Relaxed structures: F-43m LiZnP(110) on Pnma Ca3AsN(100)

3 cells of LiZnP(110) on 1 of Ca3AsN(100), with [1-1-2] along [001]; the film is strained by −3.6% and −3.9% in the plane and +1.6% along its normal. The learned potential PET-MAD placed the film on the substrate, for up to three pairs of terminations. DFT then relaxed up to 6 Å on each side of the interface, with the rest of the substrate held and the rest of the film rigid, and the same atoms of each slab alone.

The interface (14 As, 42 Ca, 33 Li, 14 N, 33 P and 33 Zn atoms), relaxed in r2SCAN+rVV10:
169
Lattice="6.6993 0 0 0 9.4959 0 0 0 60.48" pbc="T T F"
Ca 5.583 0.003 7.75
Ca 1.184 4.774 7.836
Ca 3.209 2.331 8.929
N 3.674 9.48 8.894
N 3.094 4.74 8.963
Ca 3.469 7.116 8.962
As 0.074 2.322 9.156
As 0.004 7.115 9.182
Ca 5.177 4.609 10.351
Ca 1.653 9.379 10.556
Ca 4.991 0.146 10.76
Ca 1.873 4.861 10.942
Ca 0.226 2.372 12.336
As 3.349 2.382 12.251
N 6.664 4.745 12.34
Ca 6.502 7.112 12.297
As 3.325 7.176 12.371
N 0.008 9.489 12.354
Ca 4.825 0.17 13.784
Ca 4.825 4.578 13.784
Ca 1.475 4.918 14.183
Ca 1.475 9.326 14.183
As 6.693 2.374 15.57
Ca 3.583 7.122 15.627
N 3.35 0 15.656
Ca 3.116 2.374 15.685
N 3.35 4.748 15.656
As 0.006 7.122 15.742
Ca 5.224 0.17 17.129
Ca 5.224 4.578 17.129
Ca 1.874 4.918 17.528
Ca 1.874 9.326 17.528
As 3.356 2.374 18.915
N 0 0 19.001
Ca 0.234 2.374 19.03
N 0 4.748 19.001
Ca 6.466 7.122 18.972
As 3.343 7.122 19.087
Ca 4.825 0.17 20.474
Ca 4.825 4.578 20.474
Ca 1.475 4.918 20.873
Ca 1.475 9.326 20.873
N 3.35 0 22.346
As 6.693 2.374 22.26
N 3.35 4.748 22.346
Ca 3.583 7.122 22.317
Ca 3.116 2.374 22.375
As 0.006 7.122 22.432
Ca 5.224 0.17 23.819
Ca 5.224 4.578 23.819
Ca 1.874 4.918 24.218
Ca 1.874 9.326 24.218
As 3.328 2.372 25.471
Ca 0.288 2.364 25.619
N 0.018 4.76 25.68
Ca 6.45 7.122 25.651
N 6.681 9.48 25.708
As 3.359 7.125 25.779
Ca 4.75 0.346 27.115
Ca 4.809 4.388 27.091
Ca 1.5 4.865 27.579
Ca 1.405 9.37 27.679
As 6.529 2.389 28.556
Ca 3.777 7.11 28.833
N 3.511 4.713 29.016
N 3.322 9.485 29.14
As 0.214 7.078 29.332
Ca 3.004 2.413 29.394
Li 5.131 0.106 29.967
Ca 5.471 4.724 30.368
Li 2.254 5.304 30.477
Li 0.016 2.055 30.853
Ca 2.14 8.777 31.054
P 1.487 3.507 32.044
P 3.827 6.651 32.006
Zn 6.06 7.435 32.021
P 6.031 0.28 32.188
Zn 3.442 4.48 32.694
Zn 1.216 1.406 32.87
P 0.539 6.597 34.041
Zn 4.953 1.089 34.132
P 4.953 3.484 34.146
Zn 0.497 4.257 34.143
Li 4.994 5.943 34.144
Zn 2.761 7.377 34.089
P 2.724 0.268 34.17
Li 0.397 8.916 34.235
Li 2.767 2.655 34.336
P 6.038 0.305 36.218
Zn 1.584 1.07 36.229
Li 6.007 2.7 36.208
P 1.575 3.473 36.217
Zn 3.845 4.271 36.212
Li 1.56 5.877 36.169
P 3.831 6.644 36.185
Zn 6.092 7.401 36.169
Li 3.784 9.026 36.224
Zn 4.95 1.089 38.25
Zn 0.483 4.254 38.25
Zn 2.717 7.419 38.25
P 2.702 0.305 38.252
Li 2.677 2.697 38.251
P 4.935 3.471 38.252
Li 4.91 5.863 38.251
P 0.469 6.636 38.252
Li 0.444 9.028 38.251
P 6.051 0.305 40.295
Zn 1.6 1.089 40.294
Li 6.027 2.697 40.295
P 1.585 3.471 40.295
Zn 3.833 4.254 40.294
Li 1.56 5.863 40.295
P 3.818 6.636 40.295
Zn 6.066 7.419 40.294
Li 3.794 9.028 40.295
P 2.702 0.305 42.339
Zn 4.95 1.089 42.337
Li 2.677 2.697 42.338
P 4.935 3.471 42.339
Zn 0.483 4.254 42.337
Li 4.91 5.863 42.338
P 0.469 6.636 42.339
Zn 2.717 7.419 42.337
Li 0.444 9.028 42.338
P 6.051 0.305 44.383
Zn 1.6 1.089 44.381
Li 6.027 2.697 44.382
P 1.585 3.471 44.383
Zn 3.833 4.254 44.381
Li 1.56 5.863 44.382
P 3.818 6.636 44.383
Zn 6.066 7.419 44.381
Li 3.794 9.028 44.382
P 2.702 0.305 46.427
Zn 4.95 1.089 46.425
Li 2.677 2.697 46.426
P 4.935 3.471 46.427
Zn 0.483 4.254 46.425
Li 4.91 5.863 46.426
P 0.469 6.636 46.427
Zn 2.717 7.419 46.425
Li 0.444 9.028 46.426
Zn 1.594 1.093 48.45
Zn 3.827 4.258 48.45
Zn 6.06 7.424 48.45
P 6.046 0.311 48.451
Li 6.02 2.703 48.461
P 1.579 3.476 48.451
Li 1.554 5.868 48.461
P 3.812 6.641 48.451
Li 3.787 9.034 48.461
Li 2.703 2.681 50.44
Li 4.936 5.847 50.44
Li 0.47 9.012 50.44
P 2.728 0.289 50.52
Zn 4.989 1.062 50.547
P 4.962 3.455 50.52
Zn 0.523 4.228 50.547
P 0.495 6.62 50.52
Zn 2.756 7.393 50.547
Zn 1.33 1.283 52.133
Zn 3.563 4.448 52.133
Zn 5.796 7.613 52.133
P 6.016 0.336 52.614
P 1.55 3.501 52.614
P 3.783 6.666 52.614
Li 5.933 2.769 52.799
Li 1.466 5.934 52.799
Li 3.7 9.1 52.799

The strained slab of F-43m LiZnP(110) alone (33 Li, 33 P and 33 Zn atoms), relaxed in r2SCAN+rVV10:
99
Lattice="6.6993 0 0 0 9.4959 0 0 0 34.56" pbc="T T F"
Li 5.91 2.773 6.78
Li 1.444 5.938 6.779
Li 3.676 9.104 6.782
P 6.014 0.328 6.976
P 1.548 3.493 6.976
P 3.781 6.658 6.976
Zn 1.322 1.281 7.482
Zn 3.555 4.446 7.482
Zn 5.788 7.611 7.482
Zn 4.98 1.064 9.046
Zn 0.514 4.229 9.046
Zn 2.748 7.394 9.046
P 2.721 0.289 9.093
P 4.955 3.455 9.092
P 0.489 6.62 9.092
Li 2.692 2.683 9.159
Li 4.925 5.848 9.159
Li 0.458 9.013 9.16
Li 6.015 2.7 11.148
Li 1.549 5.865 11.148
Li 3.782 9.03 11.148
P 6.043 0.308 11.155
Zn 1.592 1.09 11.164
P 1.577 3.473 11.155
Zn 3.825 4.255 11.164
P 3.81 6.638 11.155
Zn 6.058 7.421 11.164
P 2.699 0.303 13.193
Zn 4.947 1.086 13.192
Li 2.674 2.695 13.193
P 4.932 3.468 13.193
Zn 0.481 4.251 13.192
Li 4.907 5.86 13.193
P 0.466 6.633 13.193
Zn 2.714 7.416 13.192
Li 0.441 9.025 13.193
P 6.048 0.303 15.237
Zn 1.597 1.086 15.235
Li 6.024 2.695 15.236
P 1.582 3.468 15.237
Zn 3.83 4.251 15.235
Li 1.558 5.86 15.236
P 3.815 6.633 15.237
Zn 6.063 7.416 15.235
Li 3.791 9.025 15.236
P 2.699 0.303 17.281
Zn 4.947 1.086 17.279
Li 2.674 2.695 17.28
P 4.932 3.468 17.281
Zn 0.481 4.251 17.279
Li 4.907 5.86 17.28
P 0.466 6.633 17.281
Zn 2.714 7.416 17.279
Li 0.441 9.025 17.28
P 6.048 0.303 19.325
Zn 1.597 1.086 19.323
Li 6.024 2.695 19.324
P 1.582 3.468 19.325
Zn 3.83 4.251 19.323
Li 1.558 5.86 19.324
P 3.815 6.633 19.325
Zn 6.063 7.416 19.323
Li 3.791 9.025 19.324
P 2.699 0.303 21.368
Zn 4.947 1.086 21.366
Li 2.674 2.695 21.367
P 4.932 3.468 21.368
Zn 0.481 4.251 21.366
Li 4.907 5.86 21.367
P 0.466 6.633 21.368
Zn 2.714 7.416 21.366
Li 0.441 9.025 21.367
P 6.043 0.308 23.393
Zn 1.591 1.09 23.391
Li 6.017 2.7 23.403
P 1.576 3.473 23.393
Zn 3.824 4.256 23.391
Li 1.551 5.866 23.403
P 3.81 6.639 23.393
Zn 6.057 7.421 23.391
Li 3.784 9.031 23.403
Li 2.7 2.679 25.382
Li 4.933 5.844 25.382
Li 0.467 9.009 25.382
P 2.726 0.287 25.462
Zn 4.986 1.06 25.489
P 4.959 3.452 25.462
Zn 0.52 4.225 25.489
P 0.492 6.617 25.462
Zn 2.753 7.39 25.489
Zn 1.327 1.28 27.074
Zn 3.56 4.445 27.074
Zn 5.793 7.611 27.074
P 6.013 0.333 27.556
P 1.547 3.498 27.556
P 3.78 6.663 27.556
Li 5.93 2.766 27.741
Li 1.464 5.932 27.741
Li 3.697 9.097 27.741

The interface (14 As, 42 Ca, 33 Li, 14 N, 33 P and 33 Zn atoms), relaxed in r2SCAN+rVV10:
169
Lattice="6.6993 0 0 0 9.4959 0 0 0 60.48" pbc="T T F"
Ca 1.332 4.791 7.715
Ca 1.332 9.459 7.714
Ca 3.675 7.122 8.827
Ca 3.407 2.374 8.908
N 3.221 4.778 8.871
N 3.221 9.465 8.87
As 0.198 2.375 9.011
As 0.127 7.126 9.085
Ca 5.29 0.105 10.221
Ca 5.29 4.642 10.221
Ca 1.936 4.881 10.831
Ca 1.935 9.361 10.83
As 3.398 2.375 12.128
Ca 0.187 2.374 12.197
N 6.686 4.754 12.207
Ca 6.471 7.122 12.198
N 6.686 9.49 12.207
As 3.365 7.123 12.322
Ca 4.825 0.17 13.656
Ca 4.825 4.578 13.656
Ca 1.475 4.918 14.055
Ca 1.475 9.326 14.055
As 6.693 2.374 15.442
N 3.35 0 15.528
N 3.35 4.748 15.528
Ca 3.583 7.122 15.499
Ca 3.116 2.374 15.557
As 0.006 7.122 15.614
Ca 5.224 0.17 17.001
Ca 5.224 4.578 17.001
Ca 1.874 4.918 17.4
Ca 1.874 9.326 17.4
As 3.356 2.374 18.787
Ca 6.466 7.122 18.844
N 0 0 18.873
Ca 0.234 2.374 18.902
N 0 4.748 18.873
As 3.343 7.122 18.959
Ca 4.825 0.17 20.346
Ca 4.825 4.578 20.346
Ca 1.475 4.918 20.745
Ca 1.475 9.326 20.745
As 6.693 2.374 22.132
N 3.35 0 22.218
Ca 3.116 2.374 22.247
N 3.35 4.748 22.218
Ca 3.583 7.122 22.189
As 0.006 7.122 22.304
Ca 5.224 0.17 23.691
Ca 5.224 4.578 23.691
Ca 1.874 4.918 24.09
Ca 1.874 9.326 24.09
As 3.359 2.381 25.484
Ca 6.479 7.133 25.484
N 0.014 9.49 25.514
Ca 0.196 2.376 25.617
N 6.695 4.764 25.574
As 3.336 7.117 25.625
Ca 4.761 4.714 26.933
Ca 4.934 0.059 27.127
Ca 1.552 9.258 27.321
Ca 1.476 5.009 27.465
As 6.658 2.247 28.686
Ca 3.064 2.399 28.678
As 6.656 7.209 28.764
N 3.337 0.055 28.891
N 3.425 4.736 28.999
Ca 3.502 7.184 29.168
Ca 5.528 4.58 29.97
Li 1.744 0.282 30.083
Ca 4.947 0.445 30.503
Li 2.301 4.545 30.649
Li 0.249 7.101 31.415
P 2.63 1.568 32.032
P 4.627 7.689 32.104
P 0.36 4.717 32.273
Zn 0.53 2.429 32.404
Zn 2.704 8.814 32.589
Zn 4.965 5.558 32.77
P 5.833 1.441 34.087
Zn 3.606 2.243 34.133
Zn 5.769 8.576 34.129
Li 1.391 0.741 34.25
P 1.313 7.819 34.176
Li 5.892 3.796 34.315
P 3.587 4.594 34.296
Zn 1.382 5.436 34.27
Li 3.547 7.007 34.306
Li 4.785 0.716 36.217
P 2.512 1.476 36.248
Zn 0.257 2.243 36.245
Li 2.525 3.851 36.306
P 0.27 4.644 36.293
Zn 4.714 5.42 36.288
Li 0.278 7.053 36.259
P 4.716 7.816 36.251
Zn 2.464 8.604 36.27
Li 1.404 0.703 38.31
P 5.845 1.477 38.311
Zn 3.597 2.26 38.309
Li 5.87 3.869 38.31
P 3.612 4.642 38.311
Zn 1.364 5.425 38.309
Li 3.637 7.034 38.31
P 1.379 7.807 38.311
Zn 5.83 8.591 38.309
Li 4.753 0.703 40.354
P 2.496 1.477 40.355
Zn 0.248 2.26 40.353
Li 2.52 3.869 40.354
P 0.263 4.642 40.355
Zn 4.714 5.425 40.353
Li 0.287 7.034 40.354
P 4.729 7.807 40.355
Zn 2.481 8.591 40.353
Li 1.404 0.703 42.398
P 5.845 1.477 42.399
Zn 3.597 2.26 42.397
Li 5.87 3.869 42.398
P 3.612 4.642 42.399
Zn 1.364 5.425 42.397
Li 3.637 7.034 42.398
P 1.379 7.807 42.399
Zn 5.83 8.591 42.397
Li 4.753 0.703 44.442
P 2.496 1.477 44.442
Zn 0.248 2.26 44.441
Li 2.52 3.869 44.442
P 0.263 4.642 44.442
Zn 4.714 5.425 44.441
Li 0.287 7.034 44.442
P 4.729 7.807 44.442
Zn 2.481 8.591 44.441
Li 1.404 0.703 46.485
P 5.845 1.477 46.486
Zn 3.597 2.26 46.484
Li 5.87 3.869 46.485
P 3.612 4.642 46.486
Zn 1.364 5.425 46.484
Li 3.637 7.034 46.485
P 1.379 7.807 46.486
Zn 5.83 8.591 46.484
Li 4.76 0.709 48.521
P 2.501 1.482 48.51
Zn 0.254 2.264 48.509
Li 2.527 3.874 48.521
P 0.268 4.647 48.51
Zn 4.72 5.43 48.509
Li 0.294 7.04 48.521
P 4.734 7.813 48.51
Zn 2.487 8.595 48.509
Li 1.378 0.688 50.5
Li 5.844 3.853 50.5
Li 3.611 7.018 50.5
P 5.819 1.461 50.58
Zn 3.558 2.234 50.607
P 3.585 4.626 50.58
Zn 1.325 5.399 50.607
P 1.352 7.792 50.58
Zn 5.791 8.564 50.607
Zn 0.518 2.454 52.192
Zn 4.984 5.62 52.192
Zn 2.751 8.785 52.192
P 2.531 1.507 52.674
P 0.298 4.672 52.674
P 4.764 7.838 52.674
Li 4.847 0.775 52.858
Li 2.614 3.94 52.858
Li 0.381 7.106 52.858
